Relaxed structures from a DFT study of the gas-phase oxidative addition Pt(CH3)2 + H2O → PtH(CH3)2(OH)

They can include metastable forms and fragments. Learned potentials proposed many of the starting structures.

A free molecule (2 C, 8 H, 1 O and 1 Pt atoms, singlet), relaxed in ωB97X-D3(BJ):
12
pbc="F F F"
Pt -0.876 -0.077 0.2
C 0.818 0.902 0.622
H 1.474 0.945 -0.257
H 0.544 1.918 0.944
H 1.317 0.365 1.443
C -0.104 -0.984 -1.462
H -0.921 -1.395 -2.08
H 0.496 -1.818 -1.061
H 0.538 -0.376 -2.117
H -0.998 0.776 -1.065
O -1.429 -0.292 2.065
H -0.86 0.036 2.769

The reactants' complex (2 C, 8 H, 1 O and 1 Pt atoms, singlet), relaxed in ωB97X-D3(BJ):
12
pbc="F F F"
Pt -0.691 -0.403 -0.1
C 0.24 -1.159 -1.688
H -0.453 -1.872 -2.18
H 1.156 -1.713 -1.415
H 0.51 -0.385 -2.427
C 0.857 0.728 0.427
H 0.526 1.778 0.54
H 1.665 0.698 -0.318
H 1.257 0.368 1.392
O -1.863 0.39 1.692
H -1.322 0.215 2.475
H -1.882 1.353 1.601
